Relaxed structures: Fd-3m HfMo2(111) on Fd-3m ZrMo2(111)

1 cell of HfMo2(111) on 1 of ZrMo2(111), with [01-1] along [10-1]; the film is strained by +0.7% and +0.7% in the plane and −0.7% along its normal. The learned potential PET-MAD placed the film on the substrate, for up to three pairs of terminations. DFT then relaxed up to 6 Å on each side of the interface, with the rest of the substrate held and the rest of the film rigid, and the same atoms of each slab alone.

The interface (6 Hf, 24 Mo and 6 Zr atoms), relaxed in r2SCAN+rVV10:
36
Lattice="5.3648 0 0 -2.6824 4.6461 0 0 0 38.4" pbc="T T F"
Zr 2.689 1.557 7.225
Mo -2.678 4.645 7.698
Zr 0.008 3.098 8.164
Mo 1.349 0.776 9.763
Mo 4.027 0.776 9.767
Mo 2.687 3.094 9.765
Zr 0.002 3.099 11.397
Mo 2.683 1.549 11.923
Zr 0 0 12.476
Mo 2.682 0.003 14.118
Mo 1.342 2.323 14.115
Mo 4.021 2.323 14.118
Zr 5.363 0.002 15.757
Mo 0.001 3.098 16.303
Zr 2.682 1.55 16.847
Mo 0.002 1.551 18.481
Mo -1.335 3.869 18.48
Mo 1.341 3.87 18.481
Hf 2.685 1.548 20.099
Mo -2.679 4.646 20.63
Hf 0.004 3.096 21.17
Mo 1.344 0.773 22.785
Mo 4.027 0.774 22.786
Mo 2.686 3.098 22.785
Hf 0.004 3.097 24.404
Mo 2.685 1.549 24.941
Hf 0.002 0.001 25.491
Mo 2.686 0.001 27.1
Mo -1.338 2.322 27.099
Mo 1.346 2.32 27.104
Hf -2.681 4.645 28.692
Mo 0.003 3.097 29.23
Hf 2.684 1.549 29.809
Mo 0.015 1.494 31.265
Mo -1.387 3.886 31.254
Mo 1.395 3.908 31.267

The strained slab of Fd-3m HfMo2(111) alone (6 Hf and 12 Mo atoms), relaxed in r2SCAN+rVV10:
18
Lattice="5.3648 0 0 -2.6824 4.6461 0 0 0 24" pbc="T T F"
Hf 2.698 1.542 6.496
Mo 5.36 0.005 6.966
Hf 0.001 3.099 7.479
Mo 1.35 0.777 9.017
Mo 4.025 0.776 9.016
Mo 2.687 3.092 9.017
Hf 0.005 3.097 10.635
Mo 2.689 1.547 11.148
Hf -2.677 4.645 11.707
Mo 2.689 0 13.315
Mo -1.335 2.32 13.315
Mo 1.349 2.319 13.319
Hf -2.678 4.643 14.907
Mo 0.007 3.096 15.446
Hf 2.687 1.548 16.024
Mo 0.019 1.492 17.481
Mo -1.383 3.885 17.47
Mo 1.398 3.907 17.482

The interface (6 Hf, 24 Mo and 6 Zr atoms), relaxed in r2SCAN+rVV10:
36
Lattice="5.3648 0 0 -2.6824 4.6461 0 0 0 38.4" pbc="T T F"
Mo 1.292 0.746 7.23
Mo 4.067 0.745 7.225
Mo 2.677 3.151 7.238
Zr -0.001 3.099 8.682
Mo 2.682 1.55 9.266
Zr 5.362 0.002 9.823
Mo -1.34 2.323 11.417
Mo 1.339 2.323 11.417
Mo -0.002 4.641 11.414
Zr 0 0 13.059
Mo 0 3.095 13.605
Zr 2.682 1.547 14.151
Mo -0.001 1.546 15.791
Mo -1.342 3.869 15.79
Mo 1.34 3.869 15.79
Zr 2.678 1.546 17.426
Mo 2.68 4.643 17.97
Zr -0.002 3.093 18.517
Mo 4.023 0.769 20.148
Mo 1.335 0.768 20.151
Mo 2.68 3.097 20.151
Hf -0.002 3.092 21.767
Mo 2.679 1.544 22.296
Hf 2.681 4.64 22.84
Mo 1.335 2.319 24.459
Mo 4.021 2.319 24.457
Mo -0.004 4.64 24.457
Hf 2.677 4.641 26.079
Mo -0.003 3.093 26.621
Hf 2.676 1.548 27.138
Mo -0.003 1.55 28.756
Mo -1.341 3.869 28.756
Mo 1.337 3.871 28.754
Hf 2.677 1.552 30.34
Mo 2.681 4.642 30.847
Hf -0.01 3.097 31.259

The strained slab of Fd-3m HfMo2(111) alone (6 Hf and 12 Mo atoms), relaxed in r2SCAN+rVV10:
18
Lattice="5.3648 0 0 -2.6824 4.6461 0 0 0 24" pbc="T T F"
Mo 4.138 0.708 6.346
Mo 1.26 0.794 6.49
Mo 2.612 3.132 6.49
Hf -0.012 3.092 7.927
Mo 2.679 1.539 8.507
Hf 2.677 4.637 9.052
Mo 1.33 2.319 10.663
Mo 4.021 2.32 10.663
Mo -0.008 4.633 10.663
Hf 2.673 4.64 12.299
Mo -0.007 3.092 12.841
Hf 2.672 1.546 13.357
Mo -0.007 1.548 14.976
Mo -1.345 3.867 14.975
Mo 1.334 3.87 14.974
Hf 2.673 1.551 16.56
Mo 2.678 4.641 17.067
Hf -0.014 3.095 17.479

The interface (6 Hf, 24 Mo and 6 Zr atoms), relaxed in r2SCAN+rVV10:
36
Lattice="5.3648 0 0 -2.6824 4.6461 0 0 0 38.4" pbc="T T F"
Zr 2.689 1.557 7.03
Mo -2.678 4.645 7.503
Zr 0.008 3.098 7.969
Mo 1.349 0.776 9.568
Mo 4.027 0.776 9.572
Mo 2.687 3.094 9.57
Zr 0.002 3.099 11.202
Mo 2.683 1.549 11.728
Zr 0 0 12.281
Mo 2.682 0.013 13.938
Mo 1.347 2.332 13.929
Mo 4.012 2.326 13.901
Zr 0.011 0.021 15.55
Mo 0.054 3.156 16.081
Zr 2.699 1.582 16.684
Mo -0.036 1.659 18.108
Mo -1.38 4.021 18.103
Mo 1.499 3.713 18.743
Mo 3.008 1.171 20.112
Mo 0.339 1.111 20.46
Mo -0.99 3.404 20.463
Hf 1.68 3.437 21.93
Mo 1.702 0.365 22.527
Hf -1.019 1.897 23.04
Mo 1.665 1.898 24.651
Mo -2.367 4.214 24.674
Mo 0.33 4.217 24.65
Hf -1.021 1.896 26.281
Mo 1.663 3.443 26.823
Hf 1.664 0.35 27.339
Mo 4.348 0.344 28.958
Mo 0.326 2.671 28.958
Mo 3.007 2.671 28.956
Hf 1.669 0.352 30.542
Mo -1.018 1.893 31.049
Hf 1.663 3.451 31.461
